Relaxed structures from a DFT study of an O vacancy near the interface of SiO2 on Si0.75Ge0.25(110) strained to Si

They can include metastable forms and reference structures, such as a clean host or a free molecule. Learned potentials proposed many of the starting structures, and made any amorphous part.

A periodic cell (Ge24H6O72Si128, charge +1, net moment 1 μB), relaxed in r2SCAN:
230
Lattice="10.8886 0 0 0 11.5491 0 -0.1192 0.8476 31.2664" pbc="T T T"
Si 1.442 0.363 0.644
Si 1.464 4.186 0.637
Si 1.463 7.948 0.631
Si 2.854 6.082 0.724
Si 7.964 6.088 0.684
Si 2.71 9.936 0.708
Si 7.87 2.159 0.807
Si 6.69 8.038 0.812
Si 8.014 9.966 0.804
Si 6.548 0.238 0.902
Si 2.789 2.267 0.876
Si 6.673 4.159 0.912
Si 10.861 0.303 2.533
Si 9.495 2.217 2.529
Si 10.868 4.158 2.515
Si 9.481 6.062 2.506
Ge -0.001 7.988 2.554
Si 9.487 9.942 2.625
Si 4.004 6.092 2.749
Si 3.94 9.917 2.714
Si 5.279 0.259 2.823
Si 3.996 2.205 2.844
Ge 5.346 4.151 2.85
Ge 5.378 8.027 2.776
Si 8.132 2.209 4.507
Si 1.264 4.18 4.53
Si 8.17 6.071 4.517
Si 1.215 0.277 4.565
Si 6.757 0.303 4.632
Si 2.638 6.073 4.631
Si 1.261 7.963 4.617
Ge 8.159 9.92 4.62
Ge 2.576 2.213 4.699
Si 6.833 4.15 4.676
Si 6.795 7.971 4.67
Ge 2.615 9.907 4.661
Si 10.829 0.254 6.529
Ge 9.449 2.181 6.51
Ge 10.843 4.165 6.523
Si 4.061 6.057 6.523
Si 9.471 6.1 6.486
Si 5.438 0.266 6.577
Ge 4.061 2.217 6.622
Si 5.448 4.157 6.573
Si 5.414 7.983 6.575
Si 10.836 7.99 6.561
Si 4.063 9.907 6.575
Si 9.49 9.901 6.595
Ge 8.107 6.066 8.442
Ge 1.332 0.272 8.484
Si 6.779 0.269 8.502
Si 8.11 2.195 8.492
Si 1.323 4.113 8.497
Si 6.761 4.107 8.507
Ge 2.703 6.056 8.49
Si 1.324 8 8.483
Si 6.737 8.01 8.526
Si 2.722 9.879 8.507
Si 8.132 9.902 8.512
Si 2.687 2.225 8.556
Si 9.484 2.187 10.41
Si -0.018 4.085 10.424
Si 4.071 6.084 10.439
Ge 9.539 6.06 10.409
Si 0.01 8.017 10.44
Si 9.509 9.899 10.422
Si 10.847 11.819 10.45
Si 4.009 2.2 10.48
Ge 5.409 4.123 10.472
Si 5.423 7.986 10.478
Si 4.031 9.862 10.464
Ge 5.399 11.813 10.455
Si 8.136 2.186 12.34
Si 2.683 2.18 12.408
Si 1.324 4.092 12.358
Si 6.785 4.087 12.42
Ge 8.136 6.044 12.393
Ge 2.679 6.056 12.362
Si 1.311 8.011 12.411
Si 6.75 7.984 12.426
Si 2.707 9.893 12.405
Ge 8.164 9.892 12.394
Si 1.347 11.8 12.365
Si 6.781 11.828 12.404
Si 4.067 2.16 14.312
Ge 9.526 2.205 14.273
Si 0.018 4.136 14.301
Si 5.437 4.059 14.341
Si 9.544 6.045 14.308
Ge 4.112 6.053 14.333
Si 5.431 11.815 14.324
Si -0.022 7.965 14.358
Si 5.44 8.018 14.382
Si 4.048 9.906 14.356
Si 9.5 9.856 14.376
Ge 0.024 11.773 14.354
Si 1.468 4.086 16.156
Ge 8.111 6.025 16.204
Si 2.786 2.155 16.266
Ge 8.222 2.173 16.305
Si 6.759 4.07 16.277
Si 2.744 6.018 16.265
Si 2.722 9.903 16.319
Si 8.106 9.896 16.266
Si 1.368 11.833 16.337
Si 6.772 11.809 16.256
Ge 1.321 7.954 16.362
Si 6.74 7.991 16.354
Si 0.215 4.181 18.082
Si 9.542 5.925 18.072
Si 4.12 2.154 18.218
Si 9.696 2.309 18.221
Si 5.46 4.078 18.244
Si 4.067 5.969 18.192
Si 9.436 9.955 18.181
Si 5.455 11.771 18.2
Si 5.347 7.908 18.302
Si 10.695 7.959 18.267
Si 4.051 9.9 18.272
Si 0.003 11.788 18.282
H 3.199 2.14 19.395
O 8.62 5.497 19.381
O 8.681 2.749 19.452
O 1.094 4.33 19.488
O 6.44 11.726 19.524
O 6.409 4.078 19.603
O 3.134 6.016 19.55
O 3.114 10.043 19.624
O 8.542 10.097 19.567
O 0.923 11.535 19.633
O 6.147 7.698 19.754
Si 7.983 4.124 19.964
Si 1.968 5.329 20.422
Si 0.315 7.889 20.549
Si 1.861 10.545 20.509
Si 7.439 10.869 20.452
O 1.061 6.52 21.038
O 1.078 9.238 21.062
H 9.876 7.906 21.197
Si 6.13 8.208 21.278
O 6.663 9.735 21.311
O 8.245 4.166 21.538
O 8.105 11.91 21.496
O 2.61 4.478 21.629
O 2.327 11.357 21.815
O 4.647 8.226 21.948
O 7.02 7.228 22.244
O 3.338 2.073 22.527
O 5.07 4.048 22.616
Si 3.484 3.679 22.695
Si 2.26 0.947 22.944
Si 7.777 0.86 22.994
O 0.791 1.64 23.006
O 6.691 2.044 23.046
Si 8.784 4.609 22.973
O 9.216 6.18 23.07
O 10.074 3.737 23.393
Si 8.118 7.317 23.435
Si 4.458 8.376 23.548
O 8.453 8.907 23.616
O 9.157 1.286 23.709
Si 6.172 3.441 23.652
O 7.099 11.21 23.811
Si 10.461 2.232 23.899
O 7.474 4.37 23.92
O 3.249 9.357 23.93
O 2.978 3.999 24.216
O 4.089 6.906 24.151
O 5.841 8.958 24.186
H 0.362 9.703 24.156
Si 7.253 9.732 24.383
O 2.588 11.818 24.39
Si 2.398 10.295 24.939
O 7.761 6.957 25.012
O 0.835 9.868 24.975
O 5.386 3.285 25.078
Si 3.914 3.81 25.529
Si 3.589 6.724 25.682
O 1.987 6.97 25.823
O 7.586 9.894 25.964
O 10.247 7.264 26.086
O 3.999 5.264 26.248
Si 8.758 6.666 26.234
O 8.953 5.027 26.351
H 6.65 12.232 26.447
O 3.255 2.739 26.533
O 4.37 7.866 26.507
O 2.912 10.092 26.471
Si 0.782 7.175 26.87
Si 6.771 10.876 26.982
O 5.328 10.245 27.245
Si 4.07 9.268 27.254
Si 8.943 4.113 27.634
O 8.1 7.144 27.64
O 1.275 1.456 27.789
O 8.017 2.792 27.756
O 1.021 8.459 27.803
Si 2.568 2.406 27.938
O 0.769 5.943 27.912
O 10.313 3.851 28.384
O 7.48 10.918 28.435
O 9.827 12.108 28.581
O 2.076 3.781 28.651
O 9.693 9.495 28.731
O 7.757 4.898 28.762
O 3.854 8.78 28.797
O 3.623 1.621 28.896
Si 0.754 4.67 28.875
Si 7.46 6.587 28.999
Si 0.386 9.281 29.025
Si 0.501 12.225 28.974
O 5.72 3.119 29.149
Si 7.288 3.264 29.145
O 5.892 6.936 29.097
O 1.114 10.728 29.11
Si 8.921 10.869 29.11
Si 4.754 7.898 29.822
Si 4.648 2.204 29.99
O 8.312 6.939 30.315
O 0.633 1.42 30.408
O 8.148 2.861 30.423
O 0.563 5.035 30.428
O 0.544 8.564 30.463
O 3.773 6.945 30.682
O 8.819 10.966 30.713
O 5.49 1.076 30.774
O 5.568 8.93 30.759
H 3.562 10.799 30.851
O 3.865 3.178 30.989
H 5.686 5.009 30.969

A periodic cell (Ge24H6O72Si128, charge +1, net moment 1 μB), relaxed in r2SCAN:
230
Lattice="10.8886 0 0 0 11.5491 0 -0.1192 0.8476 31.2664" pbc="T T T"
Si 1.488 4.037 0.445
Si 1.517 0.292 0.568
Si 7.969 2.124 0.558
Si 2.854 5.983 0.623
Si 7.988 6.04 0.597
Si 1.469 7.864 0.625
Si 2.928 2.173 0.702
Si 2.741 9.843 0.668
Si 6.654 0.189 0.811
Si 6.708 4.095 0.791
Si 6.737 8.005 0.802
Si 8.1 9.911 0.772
Si 9.506 2.176 2.409
Si 0.036 4.087 2.399
Si 9.512 5.999 2.436
Si 0.028 0.279 2.467
Ge 0.033 7.924 2.553
Si 9.557 9.904 2.595
Si 5.364 0.229 2.744
Si 4.051 2.165 2.739
Si 4.027 6.016 2.666
Si 4.002 9.886 2.659
Ge 5.422 4.094 2.766
Ge 5.407 7.963 2.752
Si 8.172 2.175 4.425
Si 1.293 4.146 4.446
Si 1.249 0.26 4.511
Si 8.214 6.024 4.465
Si 6.788 0.279 4.59
Ge 2.63 2.182 4.611
Si 6.862 4.117 4.63
Si 2.684 6.026 4.573
Si 1.311 7.931 4.591
Si 6.826 7.931 4.642
Ge 2.664 9.884 4.611
Ge 8.194 9.886 4.574
Si 9.502 6.087 6.445
Si 10.862 0.235 6.485
Si 5.468 0.251 6.542
Ge 9.469 2.169 6.451
Ge -0.008 4.139 6.462
Si 5.48 4.136 6.534
Si 4.084 6.04 6.487
Si -0.014 7.971 6.534
Ge 4.078 2.207 6.569
Si 5.444 7.962 6.551
Si 4.086 9.898 6.55
Si 9.513 9.887 6.562
Si 8.136 2.191 8.45
Ge 8.135 6.062 8.411
Ge 1.342 0.278 8.46
Si 6.791 0.276 8.481
Si 2.71 2.222 8.518
Si 1.334 4.117 8.463
Si 6.776 4.111 8.481
Ge 2.725 6.052 8.462
Si 1.336 8.006 8.474
Si 6.751 8.015 8.514
Si 2.744 9.877 8.495
Si 8.154 9.9 8.489
Si -0.03 0.283 10.436
Si 9.486 2.207 10.385
Si -0.008 4.098 10.402
Si 4.074 6.105 10.43
Ge 9.54 6.082 10.401
Si 0.022 8.032 10.436
Si 9.51 9.92 10.419
Ge 5.412 11.827 10.448
Si 4.01 2.222 10.465
Ge 5.424 4.137 10.456
Si 5.435 8 10.476
Si 4.031 9.885 10.477
Si 8.135 2.216 12.32
Si 2.681 2.211 12.403
Si 1.314 4.132 12.354
Si 6.779 4.126 12.425
Ge 2.68 6.087 12.361
Ge 8.139 6.079 12.394
Si 1.304 8.049 12.421
Si 6.74 8.024 12.444
Si 2.709 9.924 12.438
Ge 8.165 9.924 12.4
Si 1.338 11.835 12.368
Si 6.771 11.865 12.418
Si 4.052 2.21 14.322
Ge 9.513 2.254 14.257
Si 0.007 4.186 14.308
Si 9.522 6.106 14.332
Si 5.424 4.108 14.351
Ge 4.093 6.106 14.352
Si -0.024 8.017 14.378
Si 5.422 8.07 14.407
Si 9.478 9.905 14.404
Si 4.022 9.96 14.425
Ge 0.017 11.815 14.366
Si 5.416 11.858 14.35
Si 1.457 4.142 16.169
Ge 8.059 6.104 16.22
Si 2.787 2.211 16.292
Ge 8.19 2.233 16.271
Si 6.729 4.137 16.298
Si 2.729 6.077 16.295
Si 8.066 9.951 16.294
Si 6.738 11.871 16.297
Ge 1.308 8.024 16.397
Si 6.663 8.072 16.417
Si 2.719 9.976 16.438
Si 1.355 11.897 16.357
Si 0.173 4.243 18.077
Si 9.504 5.992 18.073
Si 9.655 2.372 18.173
Si 9.403 10.026 18.205
Si 4.117 2.239 18.258
Si 5.448 4.167 18.29
Si 4.024 6.041 18.251
Si 10.65 8.024 18.272
Si -0.042 11.866 18.276
Si 5.472 11.861 18.294
Si 5.255 8.017 18.413
Si 3.977 10.066 18.491
H 3.174 2.228 19.417
O 8.592 2.783 19.362
O 8.6 5.543 19.381
O 1.014 4.393 19.499
O 3.085 6.016 19.6
O 8.556 10.188 19.614
O 6.482 11.826 19.598
O 6.389 4.166 19.654
O 0.82 11.658 19.659
O 6.115 7.747 19.809
O 3.101 10.411 19.864
Si 7.979 4.16 19.965
Si 1.873 5.385 20.458
Si 7.464 10.941 20.537
Si 0.251 7.983 20.556
Si 1.708 10.743 20.665
O 0.982 6.606 21.027
O 1.052 9.312 21.023
H 9.81 8.018 21.194
Si 6.117 8.258 21.341
O 6.655 9.785 21.332
O 8.379 4.115 21.504
O 8.145 11.935 21.621
O 2.427 4.551 21.709
O 4.63 8.27 22
O 1.754 11.55 22.06
O 6.994 7.267 22.291
O 4.871 3.955 22.552
O 2.926 2.148 22.69
Si 3.274 3.722 22.779
O 6.6 2.058 22.995
Si 8.717 4.642 22.975
O 9.187 6.202 23.01
Si 7.695 0.885 23.103
Si 1.933 1.03 23.307
Si 8.104 7.319 23.488
Si 6.041 3.455 23.57
O 9.908 3.767 23.608
Si 4.441 8.361 23.61
O 8.409 8.915 23.678
O 7.294 4.464 23.753
O 6.976 11.202 23.827
O 0.61 1.741 23.949
O 8.936 1.355 24.017
O 3.191 9.294 23.986
O 4.134 6.876 24.206
O 2.917 4.144 24.31
O 5.812 8.947 24.257
Si 7.211 9.743 24.436
Si 10.101 2.393 24.471
O 2.616 11.772 24.537
H 0.359 9.143 24.835
O 0.757 10.015 24.871
O 5.334 3.308 25.028
O 7.827 6.876 25.042
Si 2.352 10.242 25.002
Si 3.9 3.834 25.57
Si 3.64 6.709 25.746
O 2.037 6.973 25.846
O 7.569 9.944 26.001
O 10.316 7.126 26.086
Si 8.83 6.458 26.247
O 9.072 4.858 26.258
O 4.031 5.255 26.344
H 6.637 0.731 26.512
O 3.273 2.682 26.496
O 2.847 9.99 26.53
O 4.413 7.859 26.566
Si 9.498 3.356 26.738
Si 0.822 7.004 26.907
Si 6.745 10.914 27.021
O 5.286 10.296 27.241
Si 4.072 9.263 27.293
O 8.183 2.752 27.523
O 8.18 7.008 27.617
O 1.419 1.24 27.746
O 0.908 5.709 27.845
Si 2.682 2.233 27.914
O 0.995 8.255 27.901
O 10.564 3.483 27.983
O 7.477 10.91 28.466
O 9.893 12.005 28.501
O 2.194 3.565 28.706
Si 0.796 4.38 28.728
O 9.668 9.41 28.7
O 3.782 1.444 28.803
O 3.85 8.829 28.843
Si 7.517 3.303 28.899
O 7.417 4.903 28.868
Si 0.566 12.083 28.921
O 5.996 2.774 29.019
Si 7.454 6.502 28.957
O 5.945 7.096 29.057
Si 0.339 9.147 29.052
O 1.115 10.571 29.123
Si 8.945 10.812 29.074
Si 4.787 7.937 29.821
Si 4.85 2.026 29.865
O 8.364 2.874 30.237
O 0.687 1.306 30.345
O 0.506 4.761 30.287
O 8.34 6.93 30.263
O 0.447 8.488 30.525
O 3.813 6.925 30.635
O 8.906 10.918 30.686
O 5.541 0.863 30.752
O 5.535 8.958 30.83
H 3.58 10.704 30.807
O 4.049 3.02 30.868
H 5.612 5.001 30.944

A periodic cell (Ge24H6O72Si128), relaxed in r2SCAN:
230
Lattice="10.8886 0 0 0 11.5491 0 -0.1192 0.8476 31.2664" pbc="T T T"
Si 1.474 4.038 0.452
Si 1.504 0.291 0.58
Si 7.952 2.122 0.572
Si 2.836 5.984 0.633
Si 7.972 6.038 0.601
Si 1.456 7.864 0.623
Si 2.91 2.175 0.712
Si 2.726 9.844 0.675
Si 6.639 0.185 0.817
Si 6.693 4.093 0.798
Si 6.724 8 0.807
Si 8.084 9.909 0.779
Si 9.492 2.173 2.419
Si 0.019 4.088 2.405
Si 9.497 5.996 2.438
Si 0.01 0.279 2.473
Ge 0.017 7.924 2.55
Si 9.542 9.901 2.6
Si 5.348 0.23 2.748
Si 4.039 2.162 2.744
Si 4.013 6.014 2.672
Si 3.99 9.882 2.665
Ge 5.404 4.096 2.772
Ge 5.39 7.964 2.754
Si 8.156 2.176 4.436
Si 1.236 0.254 4.517
Si 1.28 4.14 4.452
Si 8.198 6.025 4.47
Si 6.776 0.275 4.593
Ge 2.613 2.183 4.614
Si 6.849 4.112 4.632
Si 2.666 6.026 4.578
Si 1.298 7.926 4.591
Si 6.814 7.926 4.641
Ge 2.645 9.886 4.613
Ge 8.177 9.887 4.579
Si 9.49 6.079 6.448
Si 10.845 0.237 6.488
Si 5.452 0.251 6.544
Ge 9.458 2.162 6.457
Ge -0.024 4.141 6.467
Si 5.465 4.136 6.537
Si 4.073 6.034 6.488
Si 5.428 7.963 6.55
Si 10.858 7.972 6.534
Si 4.074 9.891 6.549
Ge 4.067 2.201 6.571
Si 9.503 9.882 6.563
Ge 8.117 6.064 8.412
Ge 1.334 0.269 8.459
Si 6.78 0.268 8.481
Si 2.695 2.223 8.519
Si 8.118 2.191 8.452
Si 1.325 4.109 8.463
Si 6.765 4.104 8.482
Ge 2.71 6.052 8.462
Si 1.328 7.998 8.469
Si 6.739 8.007 8.511
Si 2.731 9.877 8.494
Si 8.138 9.9 8.488
Si 10.845 0.283 10.432
Si 9.477 2.199 10.384
Si -0.021 4.098 10.4
Si 4.065 6.097 10.427
Ge 9.532 6.074 10.396
Si 0.008 8.031 10.429
Si 9.502 9.912 10.412
Ge 5.397 11.827 10.446
Si 4 2.214 10.463
Ge 5.409 4.137 10.456
Si 5.421 7.999 10.473
Si 4.024 9.875 10.472
Si 8.123 2.213 12.318
Si 2.667 2.21 12.399
Si 1.303 4.124 12.351
Si 6.772 4.117 12.419
Ge 2.665 6.086 12.357
Ge 8.128 6.077 12.391
Si 1.294 8.043 12.413
Si 6.732 8.015 12.437
Si 2.696 9.923 12.431
Ge 8.154 9.921 12.394
Si 1.33 11.827 12.362
Si 6.764 11.855 12.412
Si 4.045 2.204 14.315
Ge 9.506 2.245 14.253
Si 5.414 4.106 14.344
Si -0.004 4.183 14.304
Ge 4.085 6.099 14.343
Si 9.515 6.099 14.326
Si 5.406 11.856 14.343
Si -0.035 8.015 14.371
Si 5.41 8.068 14.399
Si 9.47 9.898 14.395
Si 4.015 9.954 14.416
Ge 0.007 11.812 14.36
Si 1.451 4.136 16.163
Ge 8.05 6.102 16.216
Si 2.78 2.208 16.285
Ge 8.178 2.229 16.267
Si 6.723 4.132 16.29
Si 2.723 6.073 16.288
Si 8.055 9.949 16.286
Si 6.726 11.864 16.293
Ge 1.305 8.018 16.385
Si 6.654 8.068 16.407
Si 2.712 9.973 16.433
Si 1.349 11.891 16.352
Si 0.166 4.24 18.066
Si 9.498 5.987 18.065
Si 9.647 2.368 18.164
Si 4.019 6.037 18.242
Si 9.396 10.024 18.192
Si 4.11 2.238 18.252
Si 5.444 4.165 18.281
Si 10.645 8.024 18.258
Si -0.051 11.864 18.267
Si 5.458 11.857 18.293
Si 5.249 8.014 18.403
Si 3.964 10.06 18.49
H 3.169 2.235 19.414
O 8.594 2.779 19.365
O 8.602 5.54 19.382
O 1.004 4.388 19.495
O 6.387 4.162 19.647
O 3.082 6.01 19.596
O 8.553 10.187 19.608
O 6.471 11.823 19.601
O 0.8 11.652 19.664
O 6.114 7.742 19.801
O 3.078 10.391 19.869
Si 7.976 4.157 19.958
Si 1.867 5.382 20.447
Si 0.238 7.974 20.539
Si 7.459 10.937 20.528
Si 1.685 10.733 20.663
O 0.979 6.605 21.02
O 1.016 9.309 21.045
H 9.797 7.994 21.181
Si 6.12 8.253 21.331
O 6.656 9.781 21.33
O 8.366 4.112 21.502
O 8.143 11.927 21.619
O 2.418 4.55 21.704
O 4.635 8.263 21.997
O 1.719 11.531 22.072
O 7 7.265 22.285
O 4.861 3.94 22.544
O 2.905 2.142 22.673
Si 3.263 3.715 22.768
O 6.593 2.047 22.993
Si 8.706 4.634 22.972
O 9.182 6.192 23.016
Si 7.688 0.875 23.098
Si 1.921 1.027 23.304
Si 8.102 7.314 23.487
Si 6.031 3.444 23.564
O 9.894 3.752 23.605
Si 4.447 8.355 23.605
O 7.282 4.455 23.749
O 8.417 8.911 23.675
O 6.971 11.19 23.821
O 8.93 1.339 24.018
O 0.596 1.727 23.956
O 3.211 9.311 23.972
O 4.124 6.874 24.199
H 0.369 9.565 24.179
O 2.908 4.131 24.301
O 5.82 8.93 24.258
Si 7.214 9.735 24.437
Si 10.086 2.387 24.479
O 2.61 11.765 24.527
O 5.322 3.293 25.02
O 7.805 6.873 25.036
O 0.791 9.851 24.991
Si 2.366 10.232 25.006
Si 3.891 3.826 25.564
Si 3.621 6.702 25.738
O 2.022 6.949 25.829
O 7.575 9.944 25.998
O 10.286 7.093 26.086
O 9.02 4.84 26.247
Si 8.802 6.446 26.247
O 4.03 5.248 26.329
H 6.622 0.719 26.506
O 3.262 2.676 26.489
O 2.856 10.013 26.535
O 4.387 7.856 26.558
Si 9.476 3.356 26.747
Si 0.802 7.02 26.884
Si 6.744 10.906 27.023
O 5.294 10.27 27.241
Si 4.064 9.257 27.298
O 8.174 2.736 27.537
O 8.146 7.001 27.612
O 1.4 1.254 27.746
O 0.897 5.736 27.847
Si 2.667 2.242 27.914
O 0.987 8.273 27.872
O 10.552 3.507 27.975
O 7.475 10.913 28.465
O 9.884 12.01 28.509
O 2.184 3.584 28.687
Si 0.787 4.404 28.724
O 9.662 9.414 28.696
O 3.766 1.451 28.802
O 3.838 8.823 28.844
Si 7.503 3.295 28.91
O 7.405 4.894 28.863
Si 0.558 12.089 28.926
O 5.979 2.771 29.02
Si 7.433 6.493 28.961
Si 0.337 9.151 29.038
O 5.922 7.083 29.057
O 1.111 10.577 29.11
Si 8.941 10.812 29.081
Si 4.772 7.931 29.83
Si 4.832 2.029 29.872
O 8.348 2.869 30.246
O 0.682 1.31 30.348
O 0.499 4.768 30.284
O 8.322 6.924 30.261
O 0.451 8.488 30.507
O 3.796 6.923 30.641
O 8.895 10.911 30.69
O 5.524 0.866 30.755
O 5.527 8.956 30.825
H 3.561 10.705 30.81
O 4.025 3.023 30.866
H 5.602 4.998 30.945

A periodic cell (Ge24H6O72Si128, charge +2), relaxed in HSE06:
230
Lattice="10.8886 0 0 0 11.5491 0 -0.1192 0.8476 31.2664" pbc="T T T"
Si 1.435 0.365 0.675
Si 1.47 4.193 0.672
Si 2.855 6.094 0.74
Si 7.96 6.099 0.712
Si 1.462 7.956 0.666
Si 2.706 9.943 0.74
Si 7.866 2.174 0.842
Si 6.686 8.047 0.839
Si 8.003 9.977 0.829
Si 6.543 0.253 0.925
Si 2.783 2.267 0.903
Si 6.67 4.171 0.939
Si 10.864 4.167 2.536
Si 9.478 6.067 2.528
Si 10.852 0.309 2.554
Si 9.495 2.225 2.553
Ge -0.007 7.995 2.579
Si 9.483 9.949 2.64
Si 3.937 9.924 2.739
Si 5.275 0.264 2.842
Si 4.002 6.099 2.764
Ge 5.372 8.034 2.8
Si 3.998 2.208 2.861
Ge 5.341 4.159 2.874
Si 8.129 2.214 4.521
Si 1.263 4.188 4.543
Si 8.168 6.075 4.532
Si 1.21 0.28 4.578
Si 6.757 0.309 4.643
Si 2.635 6.079 4.642
Si 1.261 7.967 4.635
Ge 8.157 9.925 4.634
Ge 2.57 2.218 4.712
Si 6.836 4.155 4.693
Si 6.796 7.974 4.687
Ge 2.611 9.913 4.682
Si 10.826 0.254 6.538
Ge 9.449 2.182 6.519
Ge 10.841 4.169 6.533
Si 4.063 6.059 6.527
Si 9.472 6.105 6.493
Si 5.439 0.268 6.584
Ge 4.063 2.22 6.628
Si 5.448 4.161 6.581
Si 5.412 7.985 6.585
Si 10.834 7.993 6.572
Si 4.068 9.91 6.585
Si 9.492 9.902 6.604
Ge 8.105 6.068 8.444
Ge 1.336 0.272 8.486
Si 6.783 0.27 8.503
Si 8.108 2.195 8.497
Si 1.325 4.113 8.502
Si 6.762 4.107 8.509
Ge 2.702 6.057 8.49
Si 1.326 8.002 8.485
Si 6.737 8.013 8.531
Si 2.724 9.878 8.51
Si 8.131 9.903 8.514
Si 2.686 2.226 8.557
Si 9.487 2.185 10.408
Si -0.017 4.081 10.423
Si 4.075 6.085 10.434
Ge 9.545 6.059 10.404
Si 0.013 8.018 10.436
Si 9.513 9.898 10.417
Ge 5.398 11.811 10.449
Si 10.847 11.818 10.447
Si 4.008 2.198 10.476
Ge 5.407 4.121 10.469
Si 5.423 7.985 10.478
Si 4.033 9.857 10.461
Si 8.137 2.183 12.332
Si 2.682 2.175 12.398
Si 1.328 4.088 12.351
Si 6.788 4.081 12.409
Ge 8.137 6.04 12.384
Ge 2.678 6.055 12.352
Si 1.313 8.011 12.402
Si 6.753 7.981 12.421
Si 2.709 9.889 12.395
Ge 8.165 9.889 12.386
Si 1.351 11.795 12.355
Si 6.785 11.826 12.393
Si 4.07 2.152 14.293
Ge 9.537 2.202 14.258
Si 0.024 4.136 14.291
Si 5.436 4.051 14.321
Ge 4.118 6.049 14.318
Si 9.549 6.04 14.294
Si -0.021 7.958 14.343
Si 4.054 9.9 14.337
Ge 0.026 11.763 14.341
Si 5.433 11.809 14.305
Si 5.445 8.015 14.373
Si 9.504 9.846 14.364
Si 1.479 4.08 16.14
Si 2.788 2.147 16.24
Si 6.765 4.064 16.246
Ge 8.113 6.021 16.187
Si 8.11 9.888 16.249
Si 6.784 11.803 16.225
Ge 8.225 2.169 16.285
Si 2.753 6.01 16.251
Ge 1.321 7.94 16.343
Si 6.743 7.987 16.346
Si 2.719 9.888 16.288
Si 1.379 11.822 16.317
Si 0.225 4.175 18.063
Si 9.547 5.914 18.052
Si 5.446 11.756 18.141
Si 4.126 2.143 18.178
Si 9.714 2.3 18.186
Si 5.472 4.056 18.203
Si 4.081 5.947 18.171
Si 10.692 7.951 18.249
Si 4.05 9.89 18.225
Si 9.442 9.951 18.159
Si 5.344 7.896 18.288
Si 0.015 11.781 18.254
H 3.222 2.13 19.367
O 8.64 5.473 19.374
O 8.742 2.726 19.468
O 1.08 4.317 19.493
O 3.159 5.966 19.539
O 6.4 11.684 19.491
O 6.434 4.031 19.56
O 3.131 10.082 19.588
O 8.549 10.106 19.552
O 0.912 11.552 19.634
O 6.129 7.693 19.755
Si 7.999 4.095 19.915
Si 1.971 5.322 20.396
Si 7.408 10.839 20.4
Si 0.334 7.892 20.522
Si 1.871 10.546 20.464
O 1.081 6.523 21.012
O 1.113 9.235 21.015
H 9.914 7.915 21.208
Si 6.125 8.197 21.273
O 6.67 9.719 21.305
O 8.24 4.128 21.514
O 8.025 11.916 21.459
O 2.587 4.476 21.633
O 2.335 11.362 21.785
O 4.652 8.218 21.961
O 7.021 7.226 22.254
O 3.37 2.09 22.479
O 5.072 4.069 22.628
Si 3.486 3.7 22.683
Si 7.67 0.819 22.944
Si 2.384 0.913 22.919
Si 8.725 4.649 22.922
O 0.879 1.646 23.068
O 6.662 2.043 23.086
O 9.207 6.18 23.056
Si 10.353 2.198 23.292
O 10.068 3.736 23.319
Si 8.112 7.33 23.443
O 9.15 1.258 23.57
Si 4.45 8.367 23.554
O 8.444 8.911 23.631
Si 6.146 3.451 23.675
O 7.091 11.2 23.835
O 7.481 4.35 23.913
O 3.241 9.349 23.934
O 2.967 3.967 24.205
O 4.064 6.907 24.162
O 5.835 8.946 24.195
Si 7.241 9.713 24.407
O 2.713 11.847 24.372
H 0.393 9.326 24.758
O 0.826 10.179 24.773
Si 2.427 10.33 24.924
O 7.791 6.946 25.017
O 5.369 3.311 25.095
Si 3.883 3.812 25.539
Si 3.566 6.74 25.695
O 1.966 7.007 25.841
O 7.588 9.895 25.973
O 10.256 7.27 26.111
O 3.949 5.269 26.241
Si 8.764 6.666 26.263
O 8.961 5.03 26.382
O 3.22 2.741 26.53
O 4.364 7.871 26.51
O 2.906 10.076 26.455
H 6.692 12.242 26.452
Si 0.782 7.163 26.924
Si 6.778 10.884 26.993
O 5.317 10.276 27.197
Si 4.078 9.278 27.254
Si 8.926 4.142 27.69
O 8.097 7.146 27.656
O 1.272 1.453 27.809
O 8.007 2.818 27.791
O 0.999 8.463 27.829
O 0.786 5.929 27.938
Si 2.564 2.402 27.957
O 10.306 3.87 28.409
O 7.48 10.905 28.439
O 9.826 12.103 28.598
O 2.07 3.775 28.659
O 7.754 4.918 28.787
O 3.884 8.805 28.795
O 9.69 9.501 28.76
O 3.643 1.632 28.889
Si 0.757 4.662 28.914
Si 7.454 6.607 29.028
Si 0.498 12.222 29.001
O 5.89 6.953 29.106
Si 0.379 9.287 29.063
O 1.111 10.729 29.12
Si 8.914 10.872 29.135
O 5.71 3.143 29.172
Si 7.275 3.281 29.184
Si 4.756 7.916 29.841
Si 4.644 2.216 30.009
O 8.304 6.953 30.338
O 0.636 1.412 30.429
O 8.139 2.886 30.453
O 0.576 5.032 30.456
O 0.546 8.576 30.492
O 3.758 6.974 30.684
O 8.791 10.976 30.727
O 5.495 1.099 30.789
O 5.574 8.936 30.777
H 3.555 10.81 30.88
O 3.836 3.174 30.994
H 5.687 5.014 30.991
